Relaxed point defects in ZnAlGaTeSe3 (P1)

Each is one defect in a periodic cell, named by the atoms that it adds and removes. Nearby atoms may have rearranged, and its site needn't be the most stable one. Unless it was free, the lattice is the bulk crystal's, which may come from another functional.

Ga in place of one Se atom (Al7Ga8Se20Te7Zn7, charge -1), relaxed in r2SCAN+rVV10:
49
Lattice="8.5528 2.7518 -5.5759 2.7101 -8.5919 -5.5629 -5.5796 -0.1944 -11.1059" pbc="T T T"
Ga 2.684 -6.027 -19.295
Se 4.25 -4.623 -18.067
Se 1.145 -7.397 -18.04
Al -0.215 -6.032 -16.636
Al 5.549 -6.049 -16.627
Zn 2.862 -3.192 -16.602
Zn 2.905 2.463 -16.577
Se -1.616 -7.354 -15.162
Te 7.199 -4.661 -15.153
Se 4.216 -1.689 -15.168
Te 1.355 -4.683 -15.095
Se 4.107 -7.12 -15.046
Te 1.495 0.843 -14.991
Ga 5.637 -3.107 -13.801
Ga -0.066 -2.867 -13.794
Se -1.568 -4.487 -12.563
Se 1.311 -7.351 -12.537
Se 4.209 -4.559 -12.507
Se 9.718 -4.566 -12.495
Se -4.242 -1.694 -12.462
Se 7.127 -1.664 -12.529
Se 4.177 1.105 -12.472
Ga 1.289 -1.563 -12.291
Zn -0.051 -5.782 -11.159
Al 2.861 -3.083 -11.165
Zn 5.652 -5.918 -11.087
Al -2.914 -3.168 -11.093
Al 8.362 -3.152 -11.101
Zn 5.715 -0.227 -11.072
Zn 0.124 0.077 -11.089
Se 1.348 -4.373 -9.714
Se 7.049 1.29 -9.661
Te 4.182 -7.47 -9.555
Se 6.936 -4.405 -9.63
Te -1.343 -1.715 -9.603
Te 4.39 -1.769 -9.453
Ga 2.6 -5.853 -8.273
Ga 2.782 -0.103 -8.276
Ga -2.913 -0.19 -8.23
Ga 8.397 -0.143 -8.242
Se 1.237 -1.554 -7.057
Se 4.086 -4.432 -6.988
Se 4.338 1.269 -6.979
Se 6.983 -1.601 -6.917
Zn 2.675 -2.941 -5.642
Al 5.512 -0.255 -5.559
Al -0.098 -0.211 -5.581
Se 3.996 -1.491 -4.227
Te 1.385 -4.518 -3.984

Ga in place of one Se atom (Al7Ga8Se20Te7Zn7, charge -3), loosely relaxed in r2SCAN+rVV10:
49
Lattice="8.5528 2.7518 -5.5759 2.7101 -8.5919 -5.5629 -5.5796 -0.1944 -11.1059" pbc="T T T"
Ga 2.679 -6.04 -19.298
Se 4.246 -4.634 -18.064
Se 1.2 -7.434 -18.032
Al 5.483 -6.098 -16.601
Al -0.148 -6.025 -16.65
Zn 2.844 -3.199 -16.584
Zn 2.914 2.537 -16.637
Se -1.584 -7.335 -15.2
Te 7.125 -4.667 -15.153
Se 4.233 -1.67 -15.21
Se 4.047 -7.215 -15.065
Te 1.377 -4.688 -15.082
Te 1.518 0.951 -15.105
Ga 5.554 -3.122 -13.778
Ga 0.218 -2.746 -13.444
Ga 1.881 -1.111 -12.781
Se -1.556 -4.488 -12.597
Se 1.314 -7.346 -12.499
Se 9.679 -4.57 -12.5
Se 4.137 -4.526 -12.455
Se -4.236 -1.709 -12.469
Se 7.08 -1.685 -12.517
Se 4.144 1.112 -12.468
Al 2.59 -2.93 -11.324
Zn 0.264 -0.252 -11.232
Zn 5.605 -5.91 -11.093
Zn -0.092 -5.767 -11.143
Al -2.874 -3.199 -11.121
Al 8.334 -3.167 -11.097
Zn 5.639 -0.269 -11.054
Se 1.321 -4.339 -9.755
Se 7.031 1.259 -9.669
Se 6.908 -4.399 -9.611
Te -1.355 -1.711 -9.611
Te 4.183 -7.478 -9.53
Te 4.294 -1.823 -9.479
Ga 2.533 -5.829 -8.308
Ga 2.764 -0.124 -8.282
Ga -2.916 -0.193 -8.224
Ga 8.39 -0.153 -8.236
Se 4.09 -4.453 -6.981
Se 1.246 -1.576 -7.007
Se 4.305 1.25 -6.97
Se 6.964 -1.604 -6.925
Zn 2.77 -2.906 -5.592
Al -0.095 -0.21 -5.561
Al 5.495 -0.266 -5.542
Se 4.102 -1.518 -4.149
Te 1.368 -4.514 -4.005

Ga in place of one Se atom (Al7Ga8Se20Te7Zn7, charge +2, atomic moments summing to 0.5 μB), relaxed in r2SCAN+rVV10:
49
Lattice="8.5528 2.7518 -5.5759 2.7101 -8.5919 -5.5629 -5.5796 -0.1944 -11.1059" pbc="T T T"
Ga 2.695 -5.987 -19.378
Se 4.323 -4.621 -18.109
Se 1.214 -7.367 -18
Al -0.133 -5.835 -16.672
Zn 2.916 -3.124 -16.68
Al 5.52 -6.119 -16.598
Se 4.185 -1.668 -15.184
Te 7.117 -4.716 -15.09
Te 1.571 0.918 -15.05
Te 1.534 -4.702 -15.046
Ga -1.823 -6.443 -14.393
Ga 5.584 -3.085 -13.778
Ga 0.003 -3.004 -13.82
Se -4.188 -1.725 -12.596
Se 7.122 -1.65 -12.557
Se 1.362 -7.347 -12.472
Se -1.44 -4.545 -12.499
Se 4.088 -4.511 -12.508
Se 1.404 -1.607 -12.449
Se 4.128 1.052 -12.437
Al 8.341 -3.175 -11.173
Zn 5.612 -5.88 -11.132
Al -2.989 -3.164 -11.079
Al 2.721 -3.11 -11.098
Zn 5.725 -0.248 -11.085
Zn 0.051 -5.918 -10.991
Zn 0.001 -0.141 -11.02
Se 6.927 -4.369 -9.672
Se 1.263 -4.319 -9.612
Se 7.076 1.214 -9.643
Se 1.334 1.314 -9.559
Te 4.234 -7.436 -9.545
Te 4.297 -1.768 -9.525
Te -1.59 -1.586 -9.526
Ga 2.71 -5.755 -8.319
Ga 8.418 -0.237 -8.267
Ga 2.754 -0.134 -8.228
Ga -3.131 -0.022 -8.028
Se 4.195 -4.292 -7.052
Se 1.223 -7.208 -7.026
Se 6.946 -1.653 -6.979
Se 1.261 -1.598 -6.99
Se 4.319 1.249 -6.97
Zn 8.158 2.364 -5.917
Zn 2.816 -2.86 -5.611
Al 5.562 -0.241 -5.566
Al -0.065 -0.235 -5.521
Te 1.471 -4.567 -4.087
Se 4.121 -1.453 -4.077

Ga in place of one Se atom (Al7Ga8Se20Te7Zn7, charge +4, atomic moments summing to 0.6 μB), loosely relaxed in r2SCAN+rVV10:
49
Lattice="8.5528 2.7518 -5.5759 2.7101 -8.5919 -5.5629 -5.5796 -0.1944 -11.1059" pbc="T T T"
Zn 5.67 -6.038 -22.209
Ga 2.765 -5.947 -19.338
Se 1.261 -7.401 -18.087
Se 4.303 -4.537 -18.087
Al -0.156 -6.106 -16.673
Al 5.562 -5.966 -16.683
Zn 3.012 -2.999 -16.732
Se -1.6 -7.247 -15.165
Te 1.414 -4.491 -15.179
Se 4.195 -1.52 -15.169
Te 1.596 0.995 -15.057
Te 7.157 -4.746 -15.006
Ga 5.974 -2.679 -14.156
Ga -0.166 -2.958 -13.687
Ga 2.964 -5.921 -13.565
Se -4.197 -1.585 -12.551
Se -1.574 -4.494 -12.489
Se 1.466 -1.569 -12.525
Se 4.175 1.173 -12.491
Se 1.259 -7.382 -12.428
Se 7.125 -1.591 -12.426
Al 8.428 -3.138 -11.091
Al -2.948 -3.023 -11.136
Zn -0.071 -0.175 -11.118
Zn 5.664 -0.13 -11.067
Zn -0.126 -5.81 -11.048
Zn 6.015 -6.182 -10.807
Al 2.258 -2.734 -10.661
Te 4.168 -7.384 -9.558
Se 6.933 -4.328 -9.618
Se 1.487 1.19 -9.635
Se 7 1.322 -9.616
Se 1.189 -4.441 -9.517
Te 4.345 -1.816 -9.515
Te -1.344 -1.745 -9.503
Ga -2.991 -0.162 -8.314
Ga 8.423 -0.096 -8.25
Ga 2.702 -5.775 -8.131
Ga 2.868 -0.21 -8.071
Se 1.209 -7.26 -6.953
Se 6.979 -1.592 -6.987
Se 4.436 1.255 -6.989
Se 4.245 -4.347 -6.945
Se 1.311 -1.614 -6.92
Zn 2.825 -2.958 -5.474
Al -0.053 -0.275 -5.48
Al 5.664 -0.234 -5.512
Se 4.124 -1.399 -4.074
Te 1.406 -4.496 -3.946

Ga in place of one Te atom (Al7Ga8Se21Te6Zn7, charge +1), relaxed in r2SCAN+rVV10:
49
Lattice="8.5528 2.7518 -5.5759 2.7101 -8.5919 -5.5629 -5.5796 -0.1944 -11.1059" pbc="T T T"
Ga 2.606 -6.052 -19.407
Se 4.126 -4.677 -18.043
Zn 3.191 -2.771 -16.99
Al -0.031 -6.29 -16.619
Al 5.48 -6.052 -16.609
Se -1.669 -7.325 -15.176
Se 4.142 -1.584 -15.161
Se -1.241 -1.848 -15.13
Te 1.537 0.967 -15.081
Te 7.061 -4.698 -15.046
Ga 1.184 -5.333 -14.58
Ga 5.516 -3.064 -13.781
Ga 0.214 -3.236 -13.619
Se 1.186 -7.185 -12.569
Se 3.984 -4.507 -12.558
Se -1.484 0.979 -12.597
Se 7.044 -1.657 -12.53
Se -4.218 -1.604 -12.511
Se 4.123 1.139 -12.461
Se -1.58 -4.463 -12.393
Se 1.521 -1.596 -12.404
Zn 5.569 -5.857 -11.159
Zn 11.157 -5.863 -11.134
Al 8.348 -3.11 -11.121
Al -2.955 -3.041 -11.052
Zn 0.03 -0.192 -11.061
Zn 5.684 -0.186 -11.089
Al 2.743 -3.099 -11.024
Zn -0.136 -5.765 -10.932
Se 6.877 -4.367 -9.687
Se 7.014 1.392 -9.736
Te 4.207 -7.419 -9.575
Se 1.31 1.323 -9.578
Se 1.323 -4.349 -9.543
Te 4.337 -1.743 -9.477
Te -1.385 -1.716 -9.448
Ga 8.407 -0.019 -8.325
Ga 2.733 -5.785 -8.173
Ga -3.037 -0.149 -8.211
Ga 2.751 -0.124 -8.212
Se 1.177 -7.22 -6.975
Se 6.95 -1.533 -7.041
Se 4.323 -4.463 -6.865
Se 1.329 -1.591 -6.914
Se 4.299 1.241 -6.935
Al -0.058 -0.13 -5.615
Zn 2.889 -2.971 -5.487
Al 5.566 -0.246 -5.512
Te 1.363 -4.481 -3.973

Ga in place of one Te atom (Al7Ga8Se21Te6Zn7, charge +3), loosely relaxed in r2SCAN+rVV10:
49
Lattice="8.5528 2.7518 -5.5759 2.7101 -8.5919 -5.5629 -5.5796 -0.1944 -11.1059" pbc="T T T"
Ga 2.661 -5.947 -19.442
Se 1.306 -7.458 -18.06
Se 4.174 -4.624 -18.047
Al -0.391 -6.346 -16.909
Zn 3.09 -2.847 -16.902
Al 5.559 -6.027 -16.685
Se 4.128 -1.605 -15.152
Se -1.595 -7.246 -15.126
Te 7.114 -4.685 -15.108
Te 1.563 0.999 -15.055
Ga 2.243 -5.484 -14.447
Ga 5.576 -3.049 -13.838
Ga -0.384 -2.72 -13.468
Se 4.042 -4.513 -12.558
Se 1.316 -7.274 -12.524
Se -1.59 -4.5 -12.498
Se 7.055 -1.652 -12.542
Se -4.232 -1.633 -12.495
Se 1.481 -1.624 -12.545
Se 4.191 1.17 -12.53
Zn 5.602 -5.917 -11.127
Zn 11.19 -5.829 -11.108
Al -2.995 -3.085 -11.056
Al 2.684 -3.13 -11.072
Al 8.334 -3.118 -11.134
Zn 5.708 -0.163 -11.114
Zn -0.07 -5.805 -11.039
Zn 0.034 -0.223 -11.041
Se 6.847 -4.348 -9.694
Se 7 1.349 -9.677
Se 1.247 -4.337 -9.605
Te 4.296 -1.747 -9.576
Se 1.413 1.268 -9.648
Te 4.198 -7.421 -9.545
Te -1.357 -1.776 -9.497
Ga 2.63 -5.801 -8.262
Ga 8.38 -0.074 -8.291
Ga 2.792 -0.178 -8.166
Ga -2.91 -0.14 -8.242
Se 1.176 -7.243 -6.965
Se 4.211 -4.377 -6.99
Se 1.277 -1.609 -6.96
Se 6.902 -1.571 -7.004
Se 4.312 1.282 -6.993
Al 5.605 -0.148 -5.553
Zn 2.722 -3.019 -5.536
Al -0.056 -0.203 -5.544
Se 4.129 -1.484 -4.169
Te 1.345 -4.525 -3.955

Ga in place of one Te atom (Al7Ga8Se21Te6Zn7, charge +5), loosely relaxed in r2SCAN+rVV10:
49
Lattice="8.5528 2.7518 -5.5759 2.7101 -8.5919 -5.5629 -5.5796 -0.1944 -11.1059" pbc="T T T"
Ga 2.691 -5.938 -19.457
Se 1.311 -7.428 -18.079
Se 4.192 -4.575 -18.098
Al -0.5 -6.399 -17.048
Zn 3.126 -2.774 -16.989
Al 5.586 -5.905 -16.741
Se -1.649 -7.185 -15.173
Se 4.081 -1.572 -15.166
Te 7.157 -4.685 -15.103
Te 1.583 1.003 -15.064
Ga 5.631 -2.96 -13.97
Ga 3.051 -6.227 -13.551
Ga -0.482 -2.637 -13.484
Se 1.426 -1.579 -12.569
Se 7.028 -1.636 -12.551
Se 1.244 -7.31 -12.459
Se -1.651 -4.468 -12.55
Se 4.12 -4.421 -12.465
Se -4.248 -1.598 -12.531
Se 4.161 1.202 -12.538
Al 8.326 -3.112 -11.155
Zn 11.15 -5.818 -11.145
Al -3.043 -3.055 -11.085
Zn -0.087 -0.25 -11.074
Zn 5.694 -0.126 -11.149
Zn 5.742 -5.976 -11.025
Zn -0.185 -5.652 -11.011
Al 2.551 -3.056 -11.039
Se 6.861 -4.319 -9.665
Se 1.495 1.185 -9.692
Se 6.956 1.353 -9.664
Se 1.178 -4.293 -9.574
Te 4.305 -1.761 -9.631
Te 4.179 -7.406 -9.548
Te -1.38 -1.798 -9.481
Ga -3.025 -0.173 -8.398
Ga 2.583 -5.786 -8.282
Ga 8.363 -0.071 -8.298
Ga 2.884 -0.274 -8.083
Se 4.183 -4.362 -7.068
Se 1.137 -7.242 -7.002
Se 1.253 -1.633 -6.982
Se 6.882 -1.575 -7.042
Se 4.348 1.292 -7.014
Zn 2.73 -3.047 -5.563
Al 5.636 -0.151 -5.556
Al -0.026 -0.29 -5.475
Se 4.082 -1.446 -4.225
Te 1.324 -4.504 -3.985

Ga in place of one Te atom (Al7Ga8Se21Te6Zn7, charge -1), relaxed in r2SCAN+rVV10:
49
Lattice="8.5528 2.7518 -5.5759 2.7101 -8.5919 -5.5629 -5.5796 -0.1944 -11.1059" pbc="T T T"
Ga 2.706 -6.011 -19.323
Se 1.242 -7.52 -18.108
Se 4.288 -4.583 -18.139
Al 5.505 -6.027 -16.681
Zn 2.923 2.497 -16.665
Al -0.063 -6.134 -16.578
Zn 2.928 -3.198 -16.525
Ga 1.313 -4.493 -15.399
Se -1.608 -7.376 -15.203
Se 4.206 -1.571 -15.16
Te 7.078 -4.689 -15.078
Te 1.519 0.957 -15.099
Ga 5.543 -3.028 -13.796
Ga 0.113 -3.258 -13.737
Se 1.29 -7.264 -12.552
Se 4.03 -4.474 -12.539
Se -4.186 -1.653 -12.508
Se 7.085 -1.663 -12.5
Se 4.177 1.14 -12.484
Se -1.593 -4.505 -12.445
Se 1.445 -1.621 -12.433
Zn -0.107 -5.84 -11.058
Zn 5.557 -5.842 -11.127
Al -2.918 -3.108 -11.057
Al 2.71 -3.085 -11.065
Al 8.364 -3.136 -11.099
Zn 0.042 -0.168 -11.065
Zn 5.689 -0.195 -11.078
Se 6.914 -4.389 -9.653
Se 7.036 1.319 -9.677
Te 4.183 -7.435 -9.566
Se 1.278 -4.379 -9.624
Se 1.337 1.368 -9.622
Te 4.309 -1.75 -9.486
Te -1.348 -1.735 -9.49
Ga 2.654 -5.804 -8.225
Ga -2.941 -0.144 -8.211
Ga 2.73 -0.092 -8.247
Ga 8.41 -0.111 -8.248
Se 1.171 -7.265 -6.956
Se 4.195 -4.469 -6.944
Se 1.299 -1.563 -6.948
Se 7.012 -1.575 -6.94
Se 4.273 1.257 -6.943
Al -0.117 -0.162 -5.588
Zn 2.837 -2.946 -5.548
Al 5.55 -0.259 -5.549
Se 4.215 -1.567 -4.079
Te 1.389 -4.491 -3.992

Ga in place of one Te atom (Al7Ga8Se21Te6Zn7, charge -3), loosely relaxed in r2SCAN+rVV10:
49
Lattice="8.5528 2.7518 -5.5759 2.7101 -8.5919 -5.5629 -5.5796 -0.1944 -11.1059" pbc="T T T"
Ga 2.735 -6.009 -19.298
Se 1.206 -7.446 -18.111
Se 4.271 -4.547 -18.131
Al 5.441 -6.006 -16.67
Al 0.078 -5.929 -16.466
Zn 2.723 -3.327 -16.394
Se -1.579 -7.327 -15.247
Se 4.187 -1.579 -15.183
Se 3.958 -7.15 -15.135
Te 7.074 -4.672 -15.114
Te 1.524 0.971 -15.113
Ga 1.772 -4.991 -14.989
Ga 0.235 -3.385 -14.011
Ga 5.537 -3.012 -13.824
Se 1.286 -7.3 -12.555
Se -1.609 -4.478 -12.511
Se 4.098 -4.476 -12.505
Se -4.225 -1.659 -12.503
Se 1.423 -1.614 -12.463
Se 7.09 -1.649 -12.522
Se 4.15 1.163 -12.469
Zn -0.143 -5.818 -11.146
Zn 5.603 -5.849 -11.097
Al -2.933 -3.138 -11.092
Al 2.697 -3.064 -11.116
Al 8.363 -3.121 -11.106
Zn 5.664 -0.206 -11.09
Zn 0.033 -0.118 -11.114
Se 1.254 -4.375 -9.702
Se 7.014 1.306 -9.687
Te 4.15 -7.424 -9.575
Se 6.952 -4.381 -9.631
Te 4.345 -1.821 -9.506
Te -1.372 -1.711 -9.538
Ga 2.75 -0.084 -8.33
Ga 2.645 -5.741 -8.231
Ga -2.974 -0.127 -8.246
Ga 8.331 -0.137 -8.2
Se 1.155 -7.247 -6.974
Se 1.312 -1.555 -6.96
Se 4.191 -4.457 -6.892
Se 6.981 -1.628 -6.866
Se 4.29 1.255 -6.942
Al -0.133 -0.193 -5.595
Zn 8.508 2.739 -5.554
Zn 2.846 -2.895 -5.529
Al 5.523 -0.262 -5.528
Te 1.355 -4.464 -3.998
Se 4.174 -1.503 -4.039

Ga in place of one Te atom (Al7Ga8Se21Te6Zn7, charge +2, atomic moments summing to 0.5 μB), relaxed in r2SCAN+rVV10:
49
Lattice="8.5528 2.7518 -5.5759 2.7101 -8.5919 -5.5629 -5.5796 -0.1944 -11.1059" pbc="T T T"
Ga 2.613 -6.002 -19.46
Se 1.252 -7.518 -18.109
Se 4.139 -4.648 -18.087
Zn 3.169 -2.767 -17.02
Al 5.48 -6.028 -16.654
Al -0.086 -6.226 -16.644
Se 4.146 -1.562 -15.219
Se -1.611 -7.256 -15.139
Te 7.051 -4.706 -15.057
Te 1.546 0.996 -15.101
Ga 1.65 -5.453 -14.405
Ga 5.489 -3.054 -13.844
Ga 0.116 -3.197 -13.673
Se 3.909 -4.519 -12.633
Se 6.996 -1.665 -12.553
Se 1.21 -7.252 -12.507
Se -1.556 -4.515 -12.455
Se -4.211 -1.594 -12.53
Se 1.511 -1.613 -12.478
Se 4.126 1.149 -12.493
Zn 5.544 -5.875 -11.201
Al 8.332 -3.102 -11.156
Zn 11.206 -5.819 -11.127
Al 2.703 -3.101 -11.052
Al -2.929 -3.045 -11.111
Zn 0.024 -0.225 -11.083
Zn 5.678 -0.171 -11.1
Zn -0.13 -5.773 -10.929
Se 6.84 -4.353 -9.74
Se 6.999 1.388 -9.72
Te 4.235 -7.416 -9.569
Se 1.314 -4.348 -9.55
Se 1.283 1.336 -9.621
Te -1.367 -1.747 -9.476
Te 4.295 -1.731 -9.519
Ga 8.399 -0.02 -8.328
Ga 2.741 -5.783 -8.189
Ga -2.999 -0.165 -8.235
Ga 2.729 -0.122 -8.211
Se 6.929 -1.534 -7.068
Se 1.202 -7.212 -6.978
Se 4.286 1.255 -6.975
Se 4.325 -4.41 -6.881
Se 1.313 -1.598 -6.929
Al -0.038 -0.166 -5.57
Al 5.581 -0.211 -5.551
Zn 2.851 -2.962 -5.501
Se 4.321 -1.62 -4.066
Te 1.345 -4.479 -3.999

Ga in place of one Te atom (Al7Ga8Se21Te6Zn7, charge +4, atomic moments summing to 0.6 μB), relaxed in r2SCAN+rVV10:
49
Lattice="8.5528 2.7518 -5.5759 2.7101 -8.5919 -5.5629 -5.5796 -0.1944 -11.1059" pbc="T T T"
Ga 2.696 -5.921 -19.454
Se 1.287 -7.434 -18.132
Se 4.206 -4.578 -18.091
Al -0.505 -6.42 -17.045
Zn 3.131 -2.788 -16.967
Al 5.566 -5.952 -16.714
Se -1.659 -7.223 -15.185
Se 4.112 -1.542 -15.191
Te 7.119 -4.659 -15.103
Te 1.562 1.011 -15.091
Ga 5.642 -2.917 -13.935
Ga -0.443 -2.662 -13.499
Ga 3.442 -6.606 -13.006
Se -1.638 -4.471 -12.566
Se -4.258 -1.593 -12.56
Se 1.437 -1.576 -12.584
Se 7.081 -1.578 -12.554
Se 1.126 -7.363 -12.459
Se 4.158 -4.3 -12.464
Se 4.143 1.167 -12.534
Zn 11.144 -5.818 -11.168
Al 8.335 -3.085 -11.156
Zn 5.711 -5.85 -11.079
Al -3.023 -3.042 -11.121
Zn -0.062 -0.21 -11.099
Zn 5.669 -0.159 -11.122
Zn -0.171 -5.703 -11.042
Al 2.596 -3.04 -11.05
Se 6.88 -4.289 -9.652
Se 1.447 1.218 -9.739
Te 4.143 -7.381 -9.632
Se 1.185 -4.298 -9.623
Te 4.305 -1.775 -9.571
Se 6.938 1.332 -9.642
Te -1.373 -1.783 -9.534
Ga -3.023 -0.199 -8.375
Ga 2.571 -5.782 -8.307
Ga 8.351 -0.083 -8.3
Ga 2.818 -0.211 -8.177
Se 4.166 -4.381 -7.06
Se 1.125 -7.23 -7.013
Se 1.231 -1.613 -6.996
Se 6.882 -1.579 -7.018
Se 4.308 1.301 -7.01
Zn 2.707 -3.01 -5.583
Al 5.599 -0.141 -5.568
Al -0.133 -0.28 -5.526
Se 4.08 -1.449 -4.217
Te 1.341 -4.495 -3.984

Ga in place of one Te atom (Al7Ga8Se21Te6Zn7, charge -2, atomic moments summing to 0.5 μB), loosely relaxed in r2SCAN+rVV10:
49
Lattice="8.5528 2.7518 -5.5759 2.7101 -8.5919 -5.5629 -5.5796 -0.1944 -11.1059" pbc="T T T"
Ga 2.711 -6.012 -19.317
Se 4.292 -4.573 -18.157
Se 1.218 -7.496 -18.121
Al 5.477 -6.018 -16.68
Al 0.008 -6.061 -16.521
Zn 2.894 -3.271 -16.462
Se -1.599 -7.356 -15.225
Se 4.014 -7.194 -15.167
Ga 1.554 -4.748 -15.208
Se 4.202 -1.568 -15.168
Te 7.08 -4.676 -15.104
Te 1.517 0.956 -15.107
Ga 0.157 -3.296 -13.883
Ga 5.54 -3.023 -13.809
Se 1.287 -7.279 -12.555
Se -1.596 -4.481 -12.483
Se 4.063 -4.473 -12.519
Se -4.212 -1.658 -12.502
Se 7.084 -1.661 -12.505
Se 1.425 -1.619 -12.45
Se 4.168 1.15 -12.479
Zn -0.117 -5.816 -11.105
Zn 5.577 -5.85 -11.112
Al -2.92 -3.117 -11.074
Al 2.696 -3.074 -11.092
Al 8.362 -3.133 -11.098
Zn 5.682 -0.195 -11.083
Zn 0.034 -0.138 -11.088
Se 1.265 -4.371 -9.654
Se 7.023 1.317 -9.679
Te 4.164 -7.431 -9.57
Se 6.921 -4.383 -9.642
Te 4.316 -1.773 -9.499
Te -1.355 -1.722 -9.511
Ga 2.739 -0.084 -8.278
Ga 2.65 -5.775 -8.224
Ga -2.955 -0.135 -8.229
Ga 8.365 -0.13 -8.221
Se 1.159 -7.258 -6.963
Se 1.302 -1.554 -6.956
Se 4.191 -4.47 -6.904
Se 7.008 -1.615 -6.886
Se 4.286 1.255 -6.943
Al -0.128 -0.174 -5.591
Zn 8.497 2.712 -5.555
Zn 2.843 -2.913 -5.534
Al 5.533 -0.274 -5.535
Te 1.369 -4.475 -3.998
Se 4.162 -1.508 -4.048

Ga in place of one Zn atom (Al7Ga8Se21Te7Zn6, charge +1), loosely relaxed in r2SCAN+rVV10:
49
Lattice="8.5528 2.7518 -5.5759 2.7101 -8.5919 -5.5629 -5.5796 -0.1944 -11.1059" pbc="T T T"
Ga 2.721 -5.956 -19.322
Se 1.265 -7.449 -18.081
Se 4.266 -4.581 -18.064
Al -0.114 -6.05 -16.691
Al 5.528 -6.065 -16.646
Zn 2.857 -3.13 -16.639
Ga 2.936 2.532 -16.644
Se -1.562 -7.348 -15.21
Se 4.176 -1.646 -15.179
Te 1.44 -4.709 -15.091
Te 7.108 -4.682 -15.096
Te 1.56 0.968 -15.087
Ga -0.087 -3.06 -13.785
Ga 5.56 -3.071 -13.782
Se 1.324 -7.328 -12.524
Se -1.572 -4.507 -12.51
Se 4.087 -4.522 -12.508
Se -4.227 -1.655 -12.491
Se 1.434 -1.658 -12.511
Se 7.101 -1.664 -12.525
Se 4.167 1.129 -12.513
Zn -0.07 -5.861 -11.091
Zn 5.591 -5.87 -11.098
Al -2.933 -3.157 -11.055
Al 2.718 -3.13 -11.1
Al 8.348 -3.112 -11.08
Zn 0.054 -0.188 -11.074
Zn 5.687 -0.204 -11.103
Se 7.006 1.299 -9.655
Se 1.273 -4.39 -9.636
Se 6.922 -4.383 -9.637
Se 1.374 1.291 -9.621
Te 4.196 -7.448 -9.547
Te -1.35 -1.774 -9.525
Te 4.298 -1.768 -9.536
Ga 2.685 -5.791 -8.266
Ga 8.354 -0.136 -8.267
Ga -2.889 -0.191 -8.183
Ga 2.751 -0.142 -8.235
Se 4.178 -4.39 -6.968
Se 1.279 -1.592 -6.954
Se 6.929 -1.598 -6.961
Se 4.282 1.27 -6.967
Se 1.199 -7.276 -6.941
Al -0.105 -0.21 -5.551
Al 5.533 -0.218 -5.579
Zn 2.784 -2.92 -5.538
Se 4.118 -1.439 -4.077
Te 1.393 -4.491 -3.964

Ga in place of one Zn atom (Al7Ga8Se21Te7Zn6, charge -1), loosely relaxed in r2SCAN+rVV10:
49
Lattice="8.5528 2.7518 -5.5759 2.7101 -8.5919 -5.5629 -5.5796 -0.1944 -11.1059" pbc="T T T"
Ga 2.766 -6.036 -19.414
Se 1.289 -7.447 -18.054
Se 4.201 -4.595 -18.066
Al 5.475 -6.073 -16.675
Al -0.267 -6.227 -16.59
Zn 2.811 -3.162 -16.616
Te 1.676 1.183 -15.318
Se 4.144 -1.66 -15.175
Te 1.41 -4.741 -15.116
Te 7.063 -4.714 -15.125
Se -1.526 -7.101 -14.713
Ga -0.072 -3.083 -13.789
Ga 5.524 -3.087 -13.805
Se -4.207 -1.939 -12.607
Se 1.448 -1.626 -12.562
Se 4.068 -4.534 -12.502
Se 7.01 -1.656 -12.523
Se 4.17 1.129 -12.487
Se 1.425 -7.379 -12.404
Se -1.515 -4.505 -12.439
Al 8.305 -3.166 -11.177
Zn -0.031 -5.9 -11.078
Zn 5.582 -5.874 -11.077
Al -2.95 -3.19 -11.055
Al 2.691 -3.104 -11.138
Zn 0.047 -0.216 -11.092
Zn 5.64 -0.207 -11.064
Se 1.236 -4.323 -9.679
Se 6.898 -4.377 -9.643
Se 7.017 1.218 -9.596
Se 1.353 1.262 -9.618
Te 4.176 -7.407 -9.469
Te 4.26 -1.798 -9.514
Te -1.417 -1.731 -9.526
Ga 2.572 -5.73 -8.254
Ga 8.339 -0.323 -8.266
Ga 2.729 -0.152 -8.207
Ga -2.879 -0.118 -8.109
Se 1.044 -7.223 -7.109
Se 4.148 -4.436 -6.898
Se 6.85 -1.669 -6.933
Se 1.274 -1.611 -6.91
Se 4.251 1.237 -6.935
Ga 3.412 -7.968 -6.127
Zn 2.804 -2.919 -5.49
Al 5.621 -0.159 -5.498
Al -0.067 -0.265 -5.433
Te 1.364 -4.598 -4.052
Se 4.146 -1.424 -4.059

Al in place of one Se atom (Al8Ga7Se20Te7Zn7, charge +1), loosely relaxed in r2SCAN+rVV10:
49
Lattice="8.5528 2.7518 -5.5759 2.7101 -8.5919 -5.5629 -5.5796 -0.1944 -11.1059" pbc="T T T"
Ga 2.786 -6.058 -19.515
Se 1.369 -7.47 -18.19
Se 4.245 -4.656 -17.972
Al -0.47 -6.421 -16.881
Zn -2.339 -8.235 -16.77
Al 5.549 -6.218 -16.546
Zn 2.704 -3.197 -16.548
Te 1.818 1.212 -15.302
Te 1.22 -4.964 -15.208
Se 4.128 -1.741 -15.159
Te 7.131 -4.754 -15.086
Ga -0.039 -3.111 -13.914
Ga 5.579 -3.13 -13.789
Al -2.394 -6.487 -13.741
Ga -0.581 -8.382 -13.594
Se 4.067 -4.562 -12.558
Se -4.129 -1.715 -12.564
Se 1.386 -1.697 -12.564
Se 7.131 -1.691 -12.58
Se 1.382 -7.369 -12.452
Se -1.51 -4.529 -12.396
Se 4.164 1.071 -12.446
Al 8.412 -3.235 -11.251
Al 2.712 -3.138 -11.165
Zn 5.609 -5.881 -11.138
Zn -0.013 -0.25 -11.101
Zn 5.742 -0.257 -11.116
Zn 0.069 -5.952 -10.993
Al -3.059 -3.121 -10.998
Se 6.978 -4.364 -9.708
Se 1.217 -4.278 -9.668
Se 7.124 1.156 -9.653
Te 4.207 -7.417 -9.562
Te 4.308 -1.807 -9.587
Se 1.318 1.205 -9.581
Te -1.698 -1.476 -9.479
Ga 2.628 -5.717 -8.353
Ga 2.777 -0.199 -8.235
Ga 8.483 -0.196 -8.19
Se 1.285 -7.278 -7.068
Se 4.25 -4.4 -7.117
Se 1.314 -1.66 -6.961
Se 6.965 -1.642 -6.99
Se 4.305 1.234 -6.982
Zn 2.997 -2.894 -5.659
Al 5.717 -0.116 -5.579
Al -0.042 -0.27 -5.526
Te 1.536 -4.591 -4.086
Se 4.222 -1.397 -4.144
